Relaxed point defects in Sc3RhO6 (R-3)

Each is one defect in a periodic cell, named by the atoms that it adds and removes. Nearby atoms may have rearranged, and its site needn't be the most stable one. Unless it was free, the lattice is the bulk crystal's, which may come from another functional.

One interstitial O atom (O49Rh8Sc24), loosely relaxed in r2SCAN:
81
Lattice="0 0 -10.3168 -8.832 5.0992 -3.4389 8.832 5.0992 -3.4389" pbc="T T T"
O 0.604 8.733 -16.163
Rh 4.36 7.68 -15.465
Sc -1.247 8.622 -15.037
O 2.547 7.861 -14.44
Rh 0 5.144 -13.727
O -5.221 4.21 -13.053
O 3.697 4.191 -13.068
O -1.131 8.638 -12.909
O 7.257 5.311 -12.723
O 0.584 3.68 -12.452
Sc 5.228 5.608 -12.467
O -1.561 5.286 -12.431
Sc -3.686 5.582 -12.385
O 0.964 6.328 -12.383
Sc 2.292 7.961 -12.395
Rh 4.469 2.586 -12.026
Sc -1.379 3.378 -11.625
Sc -6.839 4.809 -11.598
Sc 2.182 4.77 -11.644
O -5.449 6.41 -11.572
O 3.498 6.416 -11.604
Sc -0.836 7.058 -11.6
O -2.941 7.393 -11.592
O 0.69 8.626 -11.064
O 2.671 2.741 -11.045
O -3.388 3.995 -10.978
O 5.532 4.061 -11.001
O -1.034 3.577 -9.615
O 1.78 4.904 -9.629
O -0.714 6.672 -9.604
O -6.91 4.903 -9.469
O 0.968 1.26 -9.285
Sc 2.242 2.869 -9.027
Sc 5.746 4.235 -8.958
O -3.795 6.205 -8.993
O 2.893 7.855 -9.012
Sc 0.816 8.131 -9.027
Sc -2.989 4.217 -8.946
O 4.998 6.2 -8.942
Rh 0.003 5.038 -8.588
O -0.952 8.97 -8.336
Sc -0.743 1.871 -8.159
O -4.929 3.958 -8.152
O 3.805 3.964 -8.165
Sc -5.692 5.948 -8.16
Sc 3.038 5.926 -8.205
Sc -2.234 7.317 -8.187
O -2.825 2.277 -8.135
O 0.749 3.379 -7.562
O 7.127 5.287 -7.627
O 1.038 6.516 -7.607
O -1.764 5.267 -7.538
O 0.004 0.002 -7.353
Rh -4.378 2.529 -6.847
Rh 4.378 2.53 -6.848
O -5.42 6.248 -6.164
O 3.354 6.21 -6.189
O -2.578 7.519 -6.176
O -0.789 1.762 -6.032
O -3.476 3.812 -5.553
O 5.355 3.77 -5.575
Sc 6.634 5.429 -5.59
Sc 1.361 6.825 -5.589
O 2.871 2.773 -5.502
Sc 0.793 3.106 -5.519
Sc -2.156 5.504 -5.507
Rh 0.003 0.003 -5.311
O -7.292 4.892 -4.899
Sc 3.611 4.608 -4.766
Sc -2.303 2.298 -4.723
O -0.962 3.952 -4.713
Sc -5.219 4.61 -4.747
O 1.527 4.924 -4.729
O -0.558 6.616 -4.695
O 1.018 1.388 -4.187
O 5.123 6.044 -4.167
O -3.679 6.04 -4.099
O -2.698 2.384 -2.726
Sc 1.383 1.742 -2.15
O -0.589 1.44 -1.458
Rh 0 0.002 -0.189

One interstitial O atom (O109Rh18Sc54, charge -1, atomic moments summing to 0.9 μB), relaxed in r2SCAN:
181
Lattice="4.416 -7.6488 10.3168 -8.832 0 10.3168 -4.416 -7.6488 -10.3168" pbc="T T T"
O -4.415 -7.65 -7.495
Rh -4.415 -7.65 -5.219
O -3.688 -9.249 -4.15
O -6.164 -7.481 -4.15
O -3.394 -6.221 -4.15
O -1.534 -9.986 -2.14
Sc -3.624 -9.687 -2.111
O -7.879 -8.978 -2.14
Sc -6.575 -7.317 -2.111
Sc -3.047 -5.946 -2.111
O -3.832 -3.986 -2.14
Sc -1.367 -11.912 -1.33
Sc -6.682 -10.522 -1.316
O -5.371 -8.864 -1.302
Sc -9.63 -8.159 -1.33
Sc -0.795 -8.177 -1.316
O -2.886 -7.871 -1.303
O -4.989 -6.216 -1.303
Sc -5.769 -4.251 -1.316
Sc -2.248 -2.88 -1.33
O -3.382 -11.287 -0.697
O -8.082 -6.727 -0.697
O -1.782 -4.937 -0.697
Rh -4.415 -7.65 0.01
O -1.04 -11.695 0.679
O -7.072 -10.367 0.704
O -9.606 -8.551 0.68
O -0.734 -8.592 0.704
O -5.44 -3.991 0.704
O -2.599 -2.705 0.68
Sc -3.007 -11.082 1.337
O -3.825 -9.092 1.316
O -5.959 -7.44 1.317
Sc -8.091 -7.154 1.337
O -3.461 -6.418 1.316
Sc -2.147 -4.715 1.337
Rh -8.87 -10.177 1.711
Rh 0 -10.245 1.711
Rh -4.376 -2.53 1.711
Sc -0.729 -13.473 2.121
O -2.841 -13.016 2.141
O -4.982 -11.333 2.105
Sc -5.778 -9.367 2.095
Sc -2.247 -7.973 2.095
Sc -11.301 -7.93 2.121
O -9.849 -6.331 2.141
O -0.942 -6.299 2.106
Sc -5.22 -5.612 2.095
O -7.322 -5.318 2.105
O -0.556 -3.604 2.141
Sc -1.215 -1.547 2.121
O 0.743 -11.908 2.724
O -8.106 -11.817 2.735
O -10.682 -9.988 2.725
O -1.776 -10.032 2.738
O 1.038 -8.764 2.735
O -7.798 -8.745 2.738
O -3.672 -4.174 2.738
O -6.178 -2.371 2.735
O -3.307 -1.054 2.725
Rh -4.398 -12.763 3.426
Rh -8.852 -5.109 3.427
Rh 0.005 -5.077 3.427
O -5.449 -9.116 4.115
O -2.629 -7.813 4.116
O -5.168 -6.022 4.116
O -0.789 -13.566 4.252
O -11.352 -7.833 4.252
O -1.105 -1.551 4.252
O -5.94 -12.532 4.729
O -3.467 -11.519 4.734
Sc -2.164 -9.859 4.748
Sc -7.454 -8.495 4.748
Sc 1.367 -8.484 4.75
O -8.24 -6.537 4.735
O 0.576 -6.53 4.729
O -1.538 -4.895 4.735
Sc -3.627 -4.597 4.748
O -7.88 -3.889 4.728
O -3.832 -14.189 4.761
Sc -8.029 -12.241 4.75
Sc 0.782 -12.223 4.763
Sc -10.974 -9.864 4.763
O -10.37 -4.886 4.762
O 0.957 -3.875 4.763
Sc -6.584 -2.226 4.75
Sc -3.054 -0.862 4.763
Rh -4.415 -7.65 5.138
Sc -5.777 -14.46 5.541
Sc -5.208 -10.707 5.536
Sc -1.371 -6.808 5.536
Sc -6.666 -5.435 5.536
Sc 2.163 -5.425 5.541
Sc -9.631 -3.066 5.541
Sc -2.276 -13.044 5.57
O -9.768 -11.423 5.559
O -0.961 -11.374 5.57
O -7.289 -10.419 5.562
O 1.529 -10.399 5.559
O -9.367 -8.779 5.569
O -0.58 -8.754 5.562
Sc -10.155 -6.806 5.57
O -5.376 -3.777 5.562
Sc -0.814 -3.101 5.57
O -2.917 -2.797 5.569
O -5.006 -1.128 5.559
O -7.775 -13.831 6.162
O -3.667 -9.271 6.169
O -6.193 -7.488 6.169
O 2.617 -7.469 6.162
O -3.386 -6.192 6.169
O -8.088 -1.65 6.162
Rh -8.818 -10.205 6.877
Rh -0.001 -10.186 6.878
Rh -4.426 -2.56 6.878
O -5.415 -14.182 7.548
O 1.741 -5.251 7.548
O -9.571 -3.518 7.548
O -2.59 -12.921 7.587
O -5.135 -11.109 7.552
O -9.892 -6.595 7.588
O -1.059 -6.544 7.552
O -7.051 -5.297 7.552
O -0.763 -3.434 7.588
Sc -7.436 -13.558 8.18
O -8.239 -11.616 8.208
O -1.535 -9.986 8.183
Sc -3.614 -9.687 8.191
O -7.879 -8.977 8.183
O 0.931 -8.979 8.208
Sc -6.579 -7.326 8.191
Sc 2.211 -7.312 8.18
Sc -3.052 -5.938 8.191
O -3.832 -3.988 8.183
O -5.937 -2.356 8.208
Sc -8.021 -2.08 8.181
Rh -4.382 -12.735 8.584
Rh -8.835 -5.137 8.584
Rh -0.029 -5.079 8.584
O -9.425 -13.848 8.852
O 3.458 -8.889 8.853
O -7.278 -0.212 8.853
Sc -6.651 -10.52 8.98
O -5.358 -8.865 8.994
Sc -0.812 -8.152 8.98
O -2.892 -7.859 8.994
O -4.996 -6.227 8.994
Sc -5.782 -4.279 8.98
O -6.146 -12.534 9.571
O -3.359 -11.272 9.623
O -8.08 -6.754 9.623
O 0.679 -6.707 9.571
O -1.807 -4.925 9.623
O -7.779 -3.71 9.571
Rh -4.415 -7.65 10.315
O -7.048 -10.373 10.996
O -0.741 -8.569 10.996
O -5.456 -4.009 10.996
O -7.836 -13.984 11.268
O 2.781 -7.446 11.268
O -8.19 -1.52 11.269
Sc -6.582 -12.421 11.59
Sc -3.043 -11.033 11.644
O -3.832 -9.079 11.632
O -5.944 -7.441 11.632
Sc -8.031 -7.147 11.645
Sc 0.8 -7.142 11.59
O -3.469 -6.432 11.632
Sc -2.172 -4.77 11.645
Sc -7.463 -3.388 11.59
O -4.994 -11.315 12.433
Sc -5.784 -9.369 12.423
Sc -2.243 -7.977 12.423
O -0.952 -6.319 12.433
Sc -5.219 -5.606 12.423
O -7.3 -5.317 12.433
O -5.456 -9.105 14.442
O -2.635 -7.824 14.442
O -5.155 -6.021 14.442
Rh -4.415 -7.65 15.473
Rh -4.415 -7.649 20.422

Rh in place of one Sc atom (O48Rh9Sc23, charge -2), loosely relaxed in r2SCAN:
80
Lattice="0 0 -10.3168 -8.832 5.0992 -3.4389 8.832 5.0992 -3.4389" pbc="T T T"
O 0.579 8.747 -15.89
Rh -4.414 7.649 -15.47
Sc -1.383 8.499 -15.086
O 2.622 7.796 -14.447
Rh -0.009 5.101 -13.735
O -5.151 4.194 -13.055
O 3.664 4.155 -13.079
O -1.041 8.74 -13.045
O 7.192 5.095 -12.665
Sc 5.267 5.568 -12.459
O 0.568 3.679 -12.413
O -1.525 5.307 -12.399
Sc -3.61 5.595 -12.404
O 0.956 6.326 -12.437
Sc 2.27 7.973 -12.428
Rh -4.424 2.557 -12.027
Rh -0.004 10.195 -12.012
Sc -6.683 4.792 -11.654
Sc -1.364 3.379 -11.575
Sc 2.179 4.778 -11.649
O -5.343 6.427 -11.603
O 3.464 6.418 -11.642
Sc -0.786 7.15 -11.639
O -2.882 7.436 -11.623
O 2.635 2.747 -11.037
O -3.371 3.997 -10.97
O 5.443 3.997 -10.984
O 0.787 8.543 -11.005
Rh 4.414 7.633 -10.328
O -1.014 3.727 -9.592
O -7.05 4.927 -9.615
O 1.802 4.955 -9.644
O -0.756 6.774 -9.632
O 1.114 1.138 -9.148
Sc 2.208 2.817 -9.014
Sc 5.781 4.264 -8.975
O -3.838 6.217 -8.988
O 4.981 6.212 -8.987
O 2.896 7.868 -8.976
Sc 0.808 8.184 -8.986
Sc -2.995 4.242 -8.907
Rh 0.044 5.173 -8.603
O -2.942 2.248 -8.238
O -4.989 3.982 -8.189
O 3.832 3.967 -8.205
Sc -5.789 5.942 -8.213
Sc 3.045 5.927 -8.206
Sc -2.264 7.357 -8.204
O -0.961 8.987 -8.235
Rh -0.961 2.571 -7.856
O 0.866 3.563 -7.583
O -1.751 5.412 -7.574
O 1.07 6.613 -7.565
O 7.03 5.26 -7.541
Rh 4.412 2.554 -6.871
Rh 0.002 10.189 -6.9
O -5.444 6.2 -6.192
O 3.368 6.191 -6.181
O -2.65 7.454 -6.171
O -0.802 1.631 -6.043
O 2.864 2.757 -5.572
Sc 0.729 3.048 -5.598
O -3.484 3.795 -5.584
O 5.335 3.794 -5.554
Sc -2.157 5.43 -5.567
Sc 6.652 5.443 -5.527
Sc 1.358 6.815 -5.541
Sc -2.276 2.244 -4.761
Sc -5.214 4.607 -4.76
Sc 3.585 4.586 -4.77
O -7.278 4.908 -4.785
O 1.502 4.877 -4.755
O -0.974 3.901 -4.71
O -0.583 6.525 -4.749
O 5.116 6.026 -4.155
O 1.049 1.468 -4.122
O -3.663 6.021 -4.115
O -2.633 2.4 -2.717
Sc 1.367 1.725 -2.11
O -0.577 1.434 -1.327

Rh in place of one Sc atom (O48Rh9Sc23, charge -1, atomic moments summing to 1 μB), loosely relaxed in r2SCAN:
80
Lattice="0 0 -10.3168 -8.832 5.0992 -3.4389 8.832 5.0992 -3.4389" pbc="T T T"
O 0.582 8.765 -15.875
Sc -1.363 8.498 -15.059
O 2.626 7.806 -14.445
O -5.17 4.183 -13.065
O 3.671 4.183 -13.057
O -1.04 8.726 -13.036
O 0.597 3.667 -12.472
O -1.539 5.332 -12.482
O 7.269 5.261 -12.515
O 0.959 6.307 -12.461
Sc -3.625 5.612 -12.426
Sc 5.225 5.63 -12.428
Sc 2.273 7.972 -12.411
Rh 4.416 2.56 -12.023
Rh 0.009 10.169 -11.979
Sc -1.359 3.413 -11.668
Sc -6.664 4.759 -11.617
Sc 2.164 4.77 -11.644
O -5.378 6.439 -11.64
O 3.478 6.426 -11.619
Sc -0.783 7.13 -11.636
O -2.887 7.431 -11.628
O 2.618 2.725 -11.002
O -3.404 4.004 -11.033
O 5.458 4.023 -10.998
O 0.803 8.498 -10.991
O -1.05 3.905 -9.786
O -7.04 4.916 -9.598
O 1.776 4.948 -9.627
O -0.759 6.792 -9.611
O 0.984 1.18 -8.983
Sc 2.188 2.89 -8.99
Sc -2.972 4.255 -9
Sc 5.783 4.256 -8.974
O -3.831 6.22 -9.012
O 4.995 6.208 -8.986
O 2.899 7.865 -8.993
Sc 0.804 8.161 -8.978
Rh -0.015 5.147 -8.611
Rh -0.771 1.893 -8.25
O -2.856 2.35 -8.196
O -4.967 3.98 -8.192
O 3.804 3.974 -8.202
Sc -5.768 5.931 -8.208
Sc 3.046 5.944 -8.203
Sc -2.264 7.339 -8.198
O -0.955 8.992 -8.193
O 0.623 3.48 -7.618
O -1.789 5.323 -7.568
O 1.061 6.581 -7.553
O 7.037 5.234 -7.538
Rh 4.405 2.549 -6.886
Rh -4.388 2.553 -6.874
O -5.441 6.202 -6.183
O 3.372 6.169 -6.18
O -2.639 7.496 -6.166
O -0.744 1.554 -6.054
O 2.858 2.752 -5.594
Sc 0.746 3.011 -5.61
O -3.459 3.779 -5.56
O 5.345 3.772 -5.556
Sc -2.165 5.434 -5.556
Sc 6.655 5.438 -5.536
Sc 1.367 6.804 -5.546
Rh 4.404 7.646 -5.165
Sc -2.25 2.209 -4.769
O -0.951 3.88 -4.77
Sc -5.209 4.594 -4.766
Sc 3.594 4.575 -4.765
O -7.284 4.894 -4.762
O 1.516 4.863 -4.785
O -0.584 6.537 -4.762
O 1.062 1.447 -4.122
O -3.675 6.024 -4.132
O 5.135 6.023 -4.131
Rh -8.82 5.092 -3.451
Rh 0.003 5.096 -3.462
O -2.65 2.368 -2.752
Sc 1.368 1.714 -2.121
O -0.574 1.436 -1.328

Rh in place of one Sc atom (O108Rh19Sc53), relaxed in r2SCAN:
180
Lattice="4.416 -7.6488 10.3168 -8.832 0 10.3168 -4.416 -7.6488 -10.3168" pbc="T T T"
O -5.145 -6.123 -6.195
Rh -4.409 -7.68 -5.161
O -3.651 -9.318 -4.112
O -6.196 -7.494 -4.134
O -3.383 -6.199 -4.139
O -1.521 -9.987 -2.118
Sc -3.613 -9.698 -2.101
O -7.883 -8.983 -2.119
Sc -6.579 -7.326 -2.115
Sc -3.051 -5.938 -2.116
O -3.835 -3.983 -2.122
O -0.573 -13.876 -1.33
Sc -1.361 -11.925 -1.347
Sc -6.666 -10.529 -1.318
O -5.365 -8.87 -1.312
Sc -9.628 -8.159 -1.317
Sc -0.797 -8.154 -1.335
O -11.716 -7.858 -1.285
O -2.886 -7.86 -1.321
O -5 -6.216 -1.318
Sc -5.787 -4.263 -1.325
Sc -2.252 -2.875 -1.32
O -0.944 -1.204 -1.281
O -3.365 -11.298 -0.691
O -8.085 -6.733 -0.695
O -1.787 -4.922 -0.695
Rh 0 -15.27 0.03
Rh -4.414 -7.646 -0.002
O -0.991 -11.695 0.641
O -7.037 -10.37 0.705
O -9.573 -8.57 0.702
O -0.749 -8.547 0.68
O -5.458 -4.001 0.696
O -2.625 -2.701 0.701
O -1.536 -15.026 1.332
Sc -3.001 -11.044 1.33
O -3.826 -9.08 1.305
O -5.943 -7.432 1.316
Sc -8.034 -7.137 1.326
O -3.469 -6.419 1.31
Sc -2.166 -4.759 1.326
Rh -8.826 -10.2 1.722
Rh -0.019 -10.192 1.695
Rh -4.413 -2.541 1.721
Rh -0.772 -13.264 2.133
O -4.966 -11.314 2.128
Sc -5.766 -9.359 2.112
Sc -11.074 -7.983 2.133
Sc -2.254 -7.966 2.109
O -9.79 -6.308 2.102
O -0.952 -6.307 2.118
Sc -5.214 -5.603 2.113
O -7.305 -5.31 2.121
O -0.58 -3.657 2.127
Sc -1.356 -1.691 2.12
O -2.85 -12.924 2.183
O -8.08 -11.83 2.745
O 0.618 -11.808 2.744
O -10.611 -10.033 2.748
O -1.785 -10 2.735
O -7.787 -8.737 2.741
O 1.027 -8.741 2.733
O -3.673 -4.175 2.744
O -6.201 -2.379 2.742
O -3.37 -1.076 2.74
Rh -8.841 -5.099 3.428
Rh 0 -5.098 3.438
Rh -4.393 -12.737 3.463
O -5.45 -9.11 4.136
O -11.454 -7.837 4.144
O -2.634 -7.817 4.137
O -5.161 -6.016 4.135
O -1.036 -1.484 4.137
O -8.256 -6.53 4.744
O 0.578 -6.539 4.746
O -10.382 -4.889 4.728
O -7.891 -3.882 4.749
O -3.834 -14.183 4.771
O -5.953 -12.538 4.759
Sc 0.779 -12.268 4.751
Sc -8.033 -12.242 4.765
O -3.459 -11.531 4.783
Sc -10.99 -9.882 4.778
Sc -2.161 -9.875 4.759
Sc -7.462 -8.488 4.76
Sc 1.359 -8.498 4.757
O -1.529 -4.89 4.757
Sc -3.619 -4.588 4.766
O 0.953 -3.891 4.755
Sc -6.584 -2.222 4.763
Sc -3.044 -0.845 4.766
Rh -4.416 -7.647 5.16
Sc -2.245 -13.097 5.548
O 1.52 -10.431 5.546
Sc -6.672 -5.427 5.549
Sc 2.164 -5.439 5.547
Sc -9.638 -3.064 5.549
Sc -5.785 -14.461 5.554
O -9.778 -11.428 5.572
O -0.946 -11.444 5.555
Sc -5.215 -10.711 5.556
O -7.301 -10.411 5.559
O -9.407 -8.765 5.568
O -0.583 -8.776 5.561
Sc -10.2 -6.81 5.551
Sc -1.369 -6.814 5.555
O -5.37 -3.768 5.563
Sc -0.79 -3.07 5.567
O -2.884 -2.766 5.571
O -4.997 -1.122 5.56
O -7.795 -13.848 6.181
O -3.67 -9.277 6.182
O -6.204 -7.475 6.18
O 2.628 -7.492 6.177
O -3.376 -6.186 6.186
O -8.092 -1.633 6.183
Rh -8.827 -10.2 6.878
Rh 0 -10.211 6.871
Rh -4.418 -2.55 6.88
O -5.457 -14.214 7.577
O -2.636 -12.926 7.57
O -5.161 -11.118 7.578
O -1.039 -6.565 7.578
O -9.873 -6.548 7.57
O -7.048 -5.265 7.573
O 1.778 -5.286 7.566
O -9.582 -3.454 7.576
O -0.749 -3.477 7.588
Sc -7.462 -13.593 8.2
O -8.237 -11.637 8.179
O -1.527 -9.988 8.193
Sc -3.616 -9.688 8.203
O -7.877 -8.979 8.191
O 0.951 -8.985 8.182
Sc -6.578 -7.317 8.202
Sc 2.253 -7.323 8.201
Sc -3.046 -5.937 8.208
O -3.836 -3.98 8.199
O -5.95 -2.33 8.194
Sc -8.037 -2.028 8.21
Rh -4.417 -12.752 8.601
Rh -8.833 -5.09 8.596
Rh 0.002 -5.106 8.603
Sc -6.667 -10.528 8.989
O -5.364 -8.867 9.006
Sc -0.792 -8.162 8.997
O -2.881 -7.864 9.006
O -4.995 -6.215 9.004
Sc -5.785 -4.256 8.992
O -6.204 -12.583 9.634
O -3.378 -11.29 9.621
O -8.085 -6.721 9.613
O 0.752 -6.734 9.626
O -1.78 -4.931 9.63
O -7.794 -3.63 9.624
Rh -4.412 -7.647 10.319
O -7.053 -10.369 11.013
O -0.736 -8.554 11.02
O -5.455 -4.007 11.013
Sc -6.614 -12.399 11.635
Sc -3.056 -11.038 11.644
O -3.833 -9.079 11.636
O -5.948 -7.429 11.629
Sc -8.039 -7.13 11.635
O -3.457 -6.428 11.634
Sc -7.463 -3.383 11.646
O -8.249 -1.415 11.649
O -7.891 -14.057 11.707
Sc 0.805 -7.111 11.654
Sc -2.149 -4.766 11.652
O -5.022 -11.315 12.441
Sc -5.784 -9.349 12.426
Sc -2.243 -7.974 12.432
Sc -5.209 -5.606 12.428
O -7.301 -5.307 12.438
O -0.932 -6.306 12.455
O -5.463 -9.113 14.447
O -5.16 -6.022 14.447
O -2.631 -7.821 14.451
Rh -4.418 -7.654 15.472

Rh in place of one Sc atom (O108Rh19Sc53, charge +1, atomic moments summing to 1 μB), relaxed in r2SCAN:
180
Lattice="4.416 -7.6488 10.3168 -8.832 0 10.3168 -4.416 -7.6488 -10.3168" pbc="T T T"
O -5.15 -6.107 -6.194
Rh -4.413 -7.675 -5.169
O -3.664 -9.299 -4.115
O -6.196 -7.493 -4.133
O -3.388 -6.201 -4.133
O -1.525 -9.986 -2.122
Sc -3.618 -9.688 -2.103
O -7.885 -8.982 -2.115
Sc -6.581 -7.328 -2.107
Sc -3.052 -5.938 -2.105
O -3.833 -3.981 -2.118
Sc -1.369 -11.922 -1.357
O -0.576 -13.871 -1.317
Sc -6.667 -10.529 -1.315
O -5.366 -8.869 -1.306
Sc -9.629 -8.161 -1.311
Sc -0.796 -8.155 -1.331
O -11.728 -7.851 -1.267
O -2.884 -7.86 -1.308
O -5.001 -6.215 -1.311
Sc -5.786 -4.261 -1.316
Sc -2.251 -2.874 -1.315
O -0.939 -1.192 -1.262
O -3.365 -11.29 -0.69
O -8.088 -6.735 -0.691
O -1.788 -4.919 -0.69
Rh -0.005 -15.255 0.041
Rh -4.417 -7.644 0.003
O -1.011 -11.693 0.652
O -7.035 -10.375 0.711
O -9.578 -8.571 0.708
O -0.742 -8.565 0.692
O -5.457 -3.996 0.705
O -2.619 -2.69 0.707
Sc -3.031 -11.013 1.319
O -3.834 -9.077 1.31
O -5.947 -7.434 1.321
Sc -8.036 -7.138 1.329
O -3.47 -6.419 1.315
Sc -2.167 -4.758 1.331
O -1.5 -14.99 1.362
Rh -8.827 -10.2 1.724
Rh -0.026 -10.2 1.702
Rh -4.408 -2.538 1.725
Rh -0.806 -13.206 2.141
O -4.958 -11.323 2.142
Sc -5.777 -9.357 2.121
Sc -11.074 -7.996 2.143
Sc -2.255 -7.96 2.117
O -9.807 -6.313 2.102
O -0.952 -6.308 2.12
Sc -5.216 -5.603 2.119
O -7.311 -5.312 2.125
O -0.577 -3.654 2.132
Sc -1.344 -1.702 2.13
O -2.822 -12.907 2.204
O -8.079 -11.83 2.74
O 0.583 -11.825 2.747
O -1.791 -10.009 2.732
O 1.02 -8.756 2.731
O -7.79 -8.737 2.745
O -3.673 -4.171 2.747
O -6.196 -2.378 2.742
O -3.355 -1.07 2.734
O -10.613 -10.029 2.751
Rh -8.849 -5.102 3.428
Rh 0 -5.097 3.441
Rh -4.367 -12.752 3.463
O -5.453 -9.113 4.141
O -11.459 -7.836 4.148
O -2.632 -7.822 4.14
O -5.16 -6.018 4.139
O -1.035 -1.484 4.141
O -5.935 -12.54 4.72
O -8.259 -6.53 4.745
O 0.579 -6.541 4.744
O -10.387 -4.89 4.728
O -7.895 -3.885 4.742
O -3.831 -14.181 4.769
Sc 0.785 -12.273 4.788
Sc -8.034 -12.24 4.756
O -3.458 -11.54 4.786
Sc -10.993 -9.883 4.782
Sc -2.163 -9.872 4.765
Sc -7.464 -8.489 4.765
Sc 1.358 -8.498 4.76
O -1.53 -4.891 4.758
Sc -3.62 -4.589 4.77
O 0.952 -3.889 4.759
Sc -6.582 -2.225 4.763
Sc -3.042 -0.85 4.768
Rh -4.416 -7.649 5.162
O 1.52 -10.432 5.547
Sc 2.165 -5.438 5.543
Sc -9.635 -3.062 5.55
Sc -5.786 -14.465 5.555
Sc -2.244 -13.094 5.573
O -9.776 -11.428 5.57
O -0.948 -11.445 5.565
Sc -5.215 -10.708 5.563
O -7.299 -10.419 5.562
O -9.408 -8.767 5.572
O -0.584 -8.777 5.563
Sc -10.197 -6.813 5.557
Sc -1.368 -6.812 5.558
Sc -6.673 -5.428 5.553
O -5.371 -3.768 5.567
Sc -0.793 -3.075 5.571
O -2.885 -2.765 5.574
O -4.995 -1.118 5.56
O -7.788 -13.841 6.175
O -3.67 -9.283 6.185
O -6.204 -7.477 6.183
O 2.631 -7.49 6.175
O -3.375 -6.189 6.188
O -8.091 -1.632 6.184
Rh -8.827 -10.202 6.88
Rh 0.002 -10.21 6.875
Rh -4.419 -2.548 6.882
O -5.464 -14.216 7.579
O -2.642 -12.927 7.581
O -5.166 -11.121 7.583
O -1.034 -6.561 7.582
O -9.876 -6.549 7.575
O -7.05 -5.266 7.576
O 1.782 -5.284 7.566
O -0.744 -3.478 7.591
O -9.582 -3.447 7.58
Sc -7.464 -13.59 8.195
O -8.242 -11.639 8.185
O -1.525 -9.987 8.196
Sc -3.616 -9.689 8.208
O -7.878 -8.981 8.194
O 0.957 -8.983 8.181
Sc -6.578 -7.317 8.206
Sc 2.253 -7.321 8.194
Sc -3.047 -5.938 8.209
O -3.836 -3.979 8.198
O -5.953 -2.326 8.195
Sc -8.036 -2.029 8.212
Rh -4.422 -12.755 8.607
Rh -8.835 -5.088 8.599
Rh 0.005 -5.104 8.608
Sc -6.67 -10.526 8.992
O -5.366 -8.869 9.014
Sc -0.793 -8.161 8.993
O -2.88 -7.865 9.009
O -4.995 -6.216 9.008
Sc -5.784 -4.256 8.992
O -6.209 -12.59 9.642
O -3.38 -11.293 9.626
O -8.091 -6.722 9.618
O 0.762 -6.734 9.634
O -1.777 -4.931 9.631
O -7.794 -3.63 9.625
Rh -4.41 -7.648 10.322
O -7.062 -10.382 11.023
O -0.726 -8.549 11.022
O -5.454 -4.008 11.014
Sc -6.604 -12.403 11.632
Sc -3.055 -11.04 11.647
O -3.83 -9.081 11.64
O -5.948 -7.431 11.632
Sc -8.036 -7.127 11.638
Sc 0.797 -7.13 11.647
O -3.449 -6.429 11.636
Sc -7.46 -3.386 11.644
O -8.25 -1.409 11.647
O -7.944 -14.054 11.735
Sc -2.148 -4.768 11.65
O -5.031 -11.32 12.441
Sc -5.782 -9.348 12.427
Sc -2.243 -7.977 12.435
Sc -5.207 -5.608 12.426
O -7.299 -5.306 12.441
O -0.91 -6.309 12.453
O -5.462 -9.108 14.447
O -5.159 -6.021 14.446
O -2.631 -7.82 14.451
Rh -4.416 -7.651 15.471

One Rh vacancy (O48Rh7Sc24, charge -1), loosely relaxed in r2SCAN:
79
Lattice="0 0 -10.3168 -8.832 5.0992 -3.4389 8.832 5.0992 -3.4389" pbc="T T T"
O 0.595 8.672 -15.854
Sc -1.278 8.57 -15.132
O 2.665 7.771 -14.442
Rh -0.014 5.046 -13.701
O -5.147 4.187 -13.057
O -1.032 8.73 -13.053
O 3.66 4.153 -13.047
Sc 2.245 7.96 -12.452
O 0.524 3.543 -12.353
O -1.532 5.319 -12.372
O 7.225 5.321 -12.364
Sc -3.648 5.618 -12.425
Sc 5.238 5.593 -12.408
O 0.913 6.291 -12.393
Rh -4.429 2.557 -12.033
Sc -6.79 4.797 -11.766
Sc -1.421 3.448 -11.644
Sc 2.147 4.738 -11.631
O -5.341 6.442 -11.631
O 3.435 6.406 -11.618
Sc -0.786 7.207 -11.582
O -2.874 7.442 -11.616
O 2.674 2.709 -11.014
O -3.397 4.018 -11.005
O 5.413 3.975 -10.995
O 0.773 8.589 -10.985
Rh -4.412 7.65 -10.316
Rh 4.401 7.638 -10.334
O -7.073 4.906 -9.663
O -1.049 3.647 -9.643
O 1.764 4.934 -9.62
O -0.78 6.949 -9.496
O 0.99 1.294 -8.96
Sc 2.227 2.861 -8.981
Sc -3.054 4.221 -8.98
Sc 5.76 4.243 -9.031
O -3.845 6.193 -9.013
O 4.979 6.214 -9.019
O 2.899 7.83 -8.993
Sc 0.873 8.33 -8.894
Rh -8.829 5.099 -8.608
Rh -0.016 5.159 -8.599
Sc -0.777 1.936 -8.296
O -0.782 9.637 -8.338
O -2.91 2.348 -8.209
O -5.02 3.968 -8.214
O 3.839 3.987 -8.17
Sc -5.821 5.914 -8.236
Sc 3.023 5.928 -8.199
Sc -2.349 7.256 -8.189
O 0.719 3.567 -7.575
O -1.809 5.275 -7.575
O 7.003 5.283 -7.636
O 1.027 6.593 -7.57
O -0.723 1.627 -6.219
O -5.389 6.197 -6.242
O 3.391 6.161 -6.173
O -2.57 7.504 -6.188
Sc 6.451 5.498 -5.677
O 2.877 2.756 -5.583
Sc 0.79 3.054 -5.586
O -3.417 3.758 -5.621
O 5.366 3.748 -5.508
Sc -2.135 5.437 -5.535
Sc 1.345 6.817 -5.521
Rh -4.389 7.639 -5.167
Sc -2.23 2.213 -4.834
Sc -5.153 4.574 -4.775
O -7.104 4.889 -4.754
O -0.941 3.86 -4.741
Sc 3.576 4.572 -4.724
O 1.515 4.849 -4.699
O -0.576 6.479 -4.687
O 1.06 1.45 -4.138
O -3.633 6.008 -4.136
O 5.104 6.029 -4.122
O -2.606 2.434 -2.763
Sc 1.444 1.591 -2.077
O -0.556 0.931 -1.471
